Relaxed structures: Pm-3m RuAl(100) on C2/c Bi2Se3O10(11-1)

9 cells of RuAl(100) on 1 of Bi2Se3O10(11-1), with [010] along [1-10]; the film is strained by +2.7% and −2.7% in the plane and +0.3% along its normal. The learned potential PET-MAD placed the film on the substrate, for up to three pairs of terminations. DFT then relaxed up to 6 Å on each side of the interface, with the rest of the substrate held and the rest of the film rigid, and the same atoms of each slab alone.

The interface (36 Al, 16 Bi, 80 O, 36 Ru and 24 Se atoms), relaxed in r2SCAN+rVV10:
192
Lattice="8.7064 0 0 -2.7447 9.1611 0 0 0 48" pbc="T T F"
O 3.05 7.754 6.845
O 6.188 5.497 8.25
Se 2.712 7.432 8.383
Bi 6.235 7.984 8.52
O 1.624 0.677 8.679
O 2.115 5.893 8.662
Se -0.964 5.24 8.899
O 2.306 3.165 8.954
O 1.741 8.564 9.082
O 4.14 7.364 9.286
O -0.782 6.895 9.427
Bi 3.899 4.51 9.48
O 4.968 2.502 9.63
Se 1.447 1.942 9.797
O -1.273 4.345 10.305
O 6.042 8.704 10.533
Se 6.041 1.995 10.816
O 2.529 1.469 11.056
Bi 0.717 8.632 11.218
O 5.639 6.188 11.434
O 2.949 4.462 11.504
O 5.258 0.701 11.606
O 0.574 5.755 11.807
Se 5.594 7.814 11.937
O 5.679 3.176 12.063
O 2.769 7.121 12.139
O -0.115 2.681 12.296
Se 2.11 5.646 12.367
Bi 7.134 4.812 12.501
O -1.515 7.892 12.644
O 0.831 8.992 13.566
Bi 3.682 2.933 13.716
Se -0.012 2.122 13.838
O 2.219 5.062 13.902
O 8.053 0.618 14.089
O 1.557 1.923 14.332
O 5.199 4.529 14.271
Se 2.416 9.062 14.342
O 5.494 7.072 14.522
O -0.794 3.303 14.697
O 5.135 1.555 14.792
Bi -1.384 8.338 14.849
O -0.503 6.244 14.941
Se 4.705 5.822 15.368
O 1.954 8.22 15.748
O 3.295 3.468 15.865
Se 0.543 5.866 16.245
O 5.752 5.444 16.672
O 2.858 0.972 16.821
Bi 6.632 3.35 16.764
O 6.043 8.385 16.916
O -0.246 4.616 17.091
O 6.436 0.604 17.281
Se 2.832 2.626 17.271
O 0.049 7.159 17.342
O -0.06 1.909 17.523
O 3.03 6.626 17.711
Se 8.005 0.406 17.774
Bi 1.567 8.755 17.897
O 4.417 2.696 18.047
O 6.735 3.78 18.992
Bi -1.865 6.882 19.141
Se 3.147 6.07 19.264
O 5.378 9.011 19.327
O 2.506 4.567 19.515
O -0.348 8.478 19.697
Se -0.386 3.85 19.768
O 4.716 5.872 19.757
O 2.692 1.86 19.948
O 2.365 7.252 20.122
O -0.412 5.503 20.218
Bi 4.52 3.126 20.275
O 5.401 1.031 20.367
Se 1.903 0.61 20.794
O -0.849 3.007 21.174
O 6.454 7.417 21.29
Se 6.447 0.654 21.67
O 2.949 0.232 22.097
O 6.017 4.921 22.246
Bi 1.085 7.299 22.189
O 3.24 3.173 22.342
O 2.913 8.565 22.516
O 0.889 4.553 22.707
Se 5.991 6.575 22.696
O 5.953 1.947 22.767
O 3.099 5.858 22.949
O 0.227 1.414 23.137
Se 2.458 4.354 23.2
Bi 7.471 3.543 23.323
O -1.13 6.645 23.472
Bi 4.109 1.73 24.446
O 1.139 7.61 24.387
Se 0.404 0.948 24.722
O 2.495 3.792 24.74
O 5.822 8.55 24.888
O 2.011 0.745 25.164
O 5.426 3.328 25.192
O 5.965 5.822 25.362
Se 2.495 7.786 25.506
O 5.322 0.324 25.603
O -0.352 2.057 25.636
Bi -0.997 7.238 25.638
Se 4.886 4.747 26.125
O 1.599 7.375 26.861
O -0.616 5.381 27.111
O 3.67 2.181 27.319
O 4.511 8.349 27.431
O 5.491 4.542 27.656
O -1.463 8.487 27.654
Se 2.319 2.234 28.246
Se 0.471 5.353 28.348
Se 5.802 8.404 28.394
Bi 5.808 2.626 29.046
O 2.695 3.627 29.343
O -0.108 3.969 29.328
Bi 2.574 8.308 29.281
O 8.476 0.65 29.384
O 2.634 0.949 29.432
O -0.077 6.668 29.413
O 5.728 7.01 29.411
Ru 4.071 3.752 30.906
Ru 1.301 3.85 30.903
Ru -1.549 6.774 30.942
Ru 7.064 0.741 31.005
Ru 1.226 0.783 30.96
Ru 4.06 0.864 30.975
Ru 7.245 3.854 30.979
Ru 1.237 6.805 31.049
Ru 4.286 6.879 30.982
Al -0.158 2.309 32.436
Al 5.626 2.328 32.381
Al 5.675 5.248 32.389
Al 2.749 5.357 32.431
Al -0.133 8.399 32.419
Al 2.789 8.401 32.409
Al 5.738 8.378 32.44
Al 2.668 2.324 32.483
Al -0.139 5.312 32.547
Ru 1.224 0.759 33.898
Ru 4.128 0.769 33.888
Ru 7.028 0.765 33.891
Ru 1.289 3.822 33.934
Ru 4.181 3.817 33.897
Ru 7.083 3.786 33.928
Ru -1.585 6.854 33.897
Ru 1.328 6.891 33.918
Ru 4.25 6.863 33.882
Al -0.196 2.277 35.41
Al 2.707 2.281 35.408
Al 5.598 2.279 35.398
Al -0.149 5.346 35.415
Al 5.655 5.334 35.401
Al 2.764 5.356 35.401
Al -0.099 8.399 35.4
Al 2.817 8.398 35.391
Al 5.709 8.399 35.402
Ru 1.226 0.76 36.89
Ru 4.128 0.76 36.89
Ru 7.03 0.76 36.89
Ru 1.279 3.814 36.89
Ru 4.181 3.814 36.89
Ru 7.083 3.814 36.89
Ru -1.571 6.868 36.89
Ru 1.331 6.868 36.89
Ru 4.233 6.868 36.89
Al -0.198 2.287 38.341
Al 2.704 2.287 38.341
Al 5.607 2.287 38.341
Al -0.145 5.341 38.341
Al 2.757 5.341 38.341
Al 5.659 5.341 38.341
Al -0.093 8.395 38.341
Al 2.809 8.395 38.341
Al 5.711 8.395 38.341
Ru 1.226 0.759 39.897
Ru 4.128 0.759 39.897
Ru 7.03 0.759 39.897
Ru 1.279 3.812 39.897
Ru 4.181 3.812 39.897
Ru 7.083 3.812 39.897
Ru -1.571 6.866 39.897
Ru 1.331 6.866 39.897
Ru 4.233 6.866 39.897
Al -0.198 2.288 41.166
Al 2.704 2.288 41.166
Al 5.606 2.288 41.166
Al -0.146 5.342 41.166
Al 2.756 5.342 41.166
Al 5.659 5.342 41.166
Al -0.093 8.396 41.166
Al 2.809 8.396 41.166
Al 5.711 8.396 41.166

The strained slab of Pm-3m RuAl(100) alone (36 Al and 36 Ru atoms), relaxed in r2SCAN+rVV10:
72
Lattice="8.7064 0 0 -2.7447 9.1611 0 0 0 24" pbc="T T F"
Ru 3.486 0.809 6.902
Ru -0.071 1.196 6.909
Ru 0.657 3.981 6.912
Ru 5.825 4.337 6.909
Ru 6.125 0.925 7.023
Ru 3.182 4.268 7.024
Ru 6.332 6.957 6.966
Ru 3.289 7.13 6.973
Ru 0.211 7.339 6.966
Al 1.828 2.422 8.331
Al 7.48 2.742 8.344
Al 4.65 2.579 8.38
Al -1.025 5.517 8.374
Al 1.747 5.765 8.411
Al 4.803 8.554 8.401
Al -1.13 8.803 8.358
Al 4.674 5.725 8.508
Al 1.897 8.584 8.488
Ru 3.202 1.03 9.839
Ru 0.217 1.087 9.808
Ru 6.105 1.051 9.81
Ru 0.381 4.071 9.815
Ru 3.197 4.106 9.81
Ru 6.1 4.123 9.85
Ru 6.238 7.144 9.867
Ru 0.317 7.18 9.864
Ru 3.279 7.159 9.932
Al 1.756 2.557 11.335
Al 4.65 2.577 11.329
Al 7.548 2.598 11.338
Al -1.085 5.591 11.344
Al 1.783 5.625 11.345
Al -1.062 8.73 11.344
Al 4.774 8.696 11.344
Al 4.703 5.618 11.362
Al 1.854 8.701 11.36
Ru 0.272 1.052 12.813
Ru 3.174 1.052 12.813
Ru 6.076 1.052 12.813
Ru 0.324 4.106 12.813
Ru 3.226 4.106 12.813
Ru 6.128 4.106 12.813
Ru 0.377 7.159 12.813
Ru 3.279 7.159 12.813
Ru 6.181 7.159 12.813
Al 1.75 2.579 14.264
Al 4.652 2.579 14.264
Al 7.554 2.579 14.264
Al -1.1 5.633 14.264
Al 1.802 5.633 14.264
Al 4.705 5.633 14.264
Al -1.047 8.686 14.264
Al 1.855 8.686 14.264
Al 4.757 8.686 14.264
Ru 0.272 1.05 15.82
Ru 3.174 1.05 15.82
Ru 6.076 1.05 15.82
Ru 0.324 4.104 15.82
Ru 3.226 4.104 15.82
Ru 6.128 4.104 15.82
Ru 0.377 7.158 15.82
Ru 3.279 7.158 15.82
Ru 6.181 7.158 15.82
Al 1.749 2.58 17.089
Al 4.652 2.58 17.089
Al 7.554 2.58 17.089
Al -1.1 5.634 17.089
Al 1.802 5.634 17.089
Al 4.704 5.634 17.089
Al -1.048 8.688 17.089
Al 1.854 8.688 17.089
Al 4.757 8.688 17.089

The interface (36 Al, 16 Bi, 80 O, 36 Ru and 24 Se atoms), relaxed in r2SCAN+rVV10:
192
Lattice="8.7064 0 0 -2.7447 9.1611 0 0 0 48" pbc="T T F"
O -0.617 7.768 6.947
O 3.881 4.089 7.484
Se -0.153 7.094 8.328
O 8.322 0.458 8.638
Se 2.84 3.784 8.729
O 2.741 2.093 8.847
Bi 6.091 4.336 8.781
O -0.5 3.213 9.084
O -1.616 6.415 9.081
O 6.015 1.93 9.167
Se 7.67 1.677 9.477
O 2.639 7.894 9.571
O -0.188 8.398 9.584
O 4.119 4.078 9.984
Bi 3.929 0.832 10.22
Bi -2.186 8.181 10.91
O 6.346 4.632 10.958
O 7.892 1.358 11.079
Se 2.817 7.259 11.072
O 2.124 5.792 11.365
O 4.417 6.98 11.415
O 2.116 0.539 11.725
Se -0.801 5 11.681
O 2.364 3.084 11.858
O -0.969 6.651 12.046
O 2.159 8.422 12.067
Bi 4.127 4.426 12.218
O 5.008 2.275 12.345
Se 1.57 1.883 12.751
O -1.144 4.235 13.146
O 6.046 8.645 13.227
Se 6.09 1.918 13.623
O 2.592 1.496 14.05
Bi 0.728 8.562 14.142
O 5.66 6.185 14.199
O 2.883 4.436 14.294
O 5.301 0.667 14.469
Se 5.635 7.838 14.648
O 5.596 3.21 14.72
O 0.532 5.816 14.659
O 2.742 7.121 14.901
O -0.129 2.677 15.089
Se 2.101 5.618 15.152
Bi 7.114 4.806 15.275
O -1.487 7.909 15.424
O 0.831 8.992 16.37
Bi 3.682 2.933 16.519
Se -0.012 2.122 16.642
O 2.219 5.062 16.705
O 8.053 0.618 16.893
O 1.557 1.923 17.135
O 5.199 4.529 17.075
Se 2.416 9.062 17.146
O 5.494 7.072 17.326
O -0.794 3.303 17.5
O 5.135 1.555 17.596
O -0.503 6.244 17.745
Bi -1.384 8.338 17.652
Se 4.705 5.822 18.172
O 1.954 8.22 18.552
O 3.295 3.468 18.668
Se 0.543 5.866 19.048
O 5.752 5.444 19.475
O 2.858 0.972 19.624
Bi 6.632 3.35 19.567
O 6.043 8.385 19.72
O -0.246 4.616 19.894
O 6.436 0.604 20.085
Se 2.832 2.626 20.074
O 0.049 7.159 20.145
O -0.06 1.909 20.327
O 3.03 6.626 20.515
Se 8.005 0.406 20.578
Bi 1.567 8.755 20.701
O 4.417 2.696 20.85
O 6.735 3.78 21.795
Bi -1.865 6.882 21.945
Se 3.147 6.07 22.067
O 5.378 9.011 22.131
O 2.506 4.567 22.318
O -0.348 8.478 22.5
Se -0.386 3.85 22.571
O 4.716 5.872 22.561
O 2.692 1.86 22.751
O 2.365 7.252 22.925
O -0.412 5.503 23.021
Bi 4.52 3.126 23.078
O 5.401 1.031 23.17
Se 1.903 0.61 23.597
O -0.852 3.002 23.98
O 6.389 7.388 24.082
Se 6.486 0.635 24.438
O 2.942 0.23 24.881
O 5.882 4.815 24.996
Bi 1.1 7.254 25.005
O 0.952 4.466 25.247
O 3.351 3.22 25.327
O 2.946 8.587 25.307
Se 6.101 6.462 25.478
O 6.067 1.923 25.559
O 3.018 5.894 25.764
O -0.987 6.173 25.98
Bi 7.556 3.688 26.057
Se 2.401 4.382 26.053
O 0.672 1.789 26.527
Bi 4.204 1.579 27.037
O 1.165 7.89 27.174
O -1.856 8.46 27.482
O 2.217 4.021 27.616
Se 0.923 0.885 27.875
O 5.254 3.161 27.905
Se 2.644 7.85 28.051
O 2.431 1.227 28.603
O 5.383 0.325 28.653
Bi -1.127 6.446 28.917
O -0.222 1.283 29.013
Se 4.652 4.447 29.12
O 1.984 6.956 29.387
O -0.906 4.184 29.55
O 4.682 7.103 29.589
Ru 6.035 0.879 30.814
Ru 3.036 0.969 30.827
Ru 6.276 4.092 30.829
Ru 3.121 3.981 30.897
Ru 0.445 4.085 30.906
Ru 0.497 7.189 30.902
Ru 6.036 7.396 30.908
Ru 0.232 0.692 30.961
Ru 3.319 7.147 30.955
Al 4.648 2.462 32.236
Al 7.55 2.411 32.318
Al 4.691 5.527 32.339
Al -1.07 5.714 32.308
Al 1.723 2.415 32.373
Al 1.815 5.61 32.414
Al 1.851 8.745 32.399
Al -0.919 8.65 32.475
Al 4.624 8.721 32.528
Ru 6.155 4.051 33.734
Ru 3.243 4.025 33.804
Ru 0.29 4.052 33.781
Ru 3.284 7.092 33.849
Ru 6.161 7.102 33.81
Ru 0.278 0.989 33.863
Ru 3.19 1.038 33.888
Ru 6.039 1.064 33.881
Ru 0.399 7.109 33.869
Al 1.735 2.568 35.327
Al 4.657 2.585 35.346
Al 7.561 2.553 35.329
Al 1.802 5.546 35.322
Al -1.108 5.585 35.308
Al 4.711 5.565 35.315
Al -1.05 8.617 35.34
Al 1.859 8.631 35.347
Al 4.748 8.634 35.339
Ru 0.271 1.008 36.812
Ru 3.173 1.008 36.812
Ru 6.075 1.008 36.812
Ru 0.323 4.061 36.812
Ru 3.225 4.061 36.812
Ru 6.128 4.061 36.812
Ru 0.376 7.115 36.812
Ru 3.278 7.115 36.812
Ru 6.18 7.115 36.812
Al 1.749 2.535 38.264
Al 4.651 2.535 38.264
Al 7.553 2.535 38.264
Al -1.1 5.588 38.264
Al 1.802 5.588 38.264
Al 4.704 5.588 38.264
Al -1.048 8.642 38.264
Al 1.854 8.642 38.264
Al 4.756 8.642 38.264
Ru 0.271 1.006 39.82
Ru 3.173 1.006 39.82
Ru 6.075 1.006 39.82
Ru 0.323 4.06 39.82
Ru 3.226 4.06 39.82
Ru 6.128 4.06 39.82
Ru 0.376 7.114 39.82
Ru 3.278 7.114 39.82
Ru 6.18 7.114 39.82
Al 1.749 2.536 41.089
Al 4.651 2.536 41.089
Al 7.553 2.536 41.089
Al -1.101 5.59 41.089
Al 1.801 5.59 41.089
Al 4.703 5.59 41.089
Al -1.048 8.643 41.089
Al 1.854 8.643 41.089
Al 4.756 8.643 41.089

The strained slab of Pm-3m RuAl(100) alone (36 Al and 36 Ru atoms), relaxed in r2SCAN+rVV10:
72
Lattice="8.7064 0 0 -2.7447 9.1611 0 0 0 24" pbc="T T F"
Al -0.414 2.589 6.965
Al 2.488 2.589 6.965
Al 5.39 2.589 6.965
Al -0.361 5.643 6.965
Al 2.541 5.643 6.965
Al 5.443 5.643 6.965
Al -0.309 8.696 6.965
Al 2.593 8.696 6.965
Al 5.495 8.696 6.965
Ru 1.011 1.062 8.193
Ru 3.913 1.062 8.193
Ru 6.815 1.062 8.193
Ru 1.063 4.116 8.193
Ru 3.965 4.116 8.193
Ru 6.868 4.116 8.193
Ru -1.786 7.169 8.193
Ru 1.116 7.169 8.193
Ru 4.018 7.169 8.193
Al -0.414 2.589 9.76
Al 2.488 2.589 9.76
Al 5.39 2.589 9.76
Al -0.361 5.643 9.76
Al 2.541 5.643 9.76
Al 5.443 5.643 9.76
Al -0.309 8.696 9.76
Al 2.593 8.696 9.76
Al 5.495 8.696 9.76
Ru 1.011 1.062 11.235
Ru 3.913 1.062 11.235
Ru 6.815 1.062 11.235
Ru 1.063 4.116 11.235
Ru 3.965 4.116 11.235
Ru 6.867 4.116 11.235
Ru -1.786 7.169 11.235
Ru 1.116 7.169 11.235
Ru 4.018 7.169 11.235
Al -0.414 2.589 12.697
Al 2.488 2.589 12.697
Al 5.39 2.589 12.697
Al -0.362 5.642 12.697
Al 2.54 5.642 12.697
Al 5.442 5.642 12.697
Al -0.309 8.696 12.697
Al 2.593 8.696 12.697
Al 5.495 8.696 12.697
Ru 1.012 1.063 14.19
Ru 3.914 1.063 14.19
Ru 6.816 1.063 14.19
Ru 1.064 4.117 14.19
Ru 3.967 4.117 14.19
Ru 6.869 4.117 14.19
Ru -1.785 7.17 14.19
Ru 1.117 7.17 14.19
Ru 4.019 7.17 14.19
Al -0.413 2.59 15.661
Al 2.489 2.59 15.661
Al 5.391 2.59 15.661
Al -0.361 5.644 15.661
Al 2.542 5.644 15.661
Al 5.444 5.644 15.661
Al -0.308 8.697 15.661
Al 2.594 8.697 15.661
Al 5.496 8.697 15.661
Ru 1.012 1.063 17.057
Ru 3.914 1.063 17.057
Ru 6.817 1.063 17.057
Ru 1.065 4.117 17.057
Ru 3.967 4.117 17.057
Ru 6.869 4.117 17.057
Ru -1.785 7.17 17.057
Ru 1.117 7.17 17.057
Ru 4.019 7.17 17.057
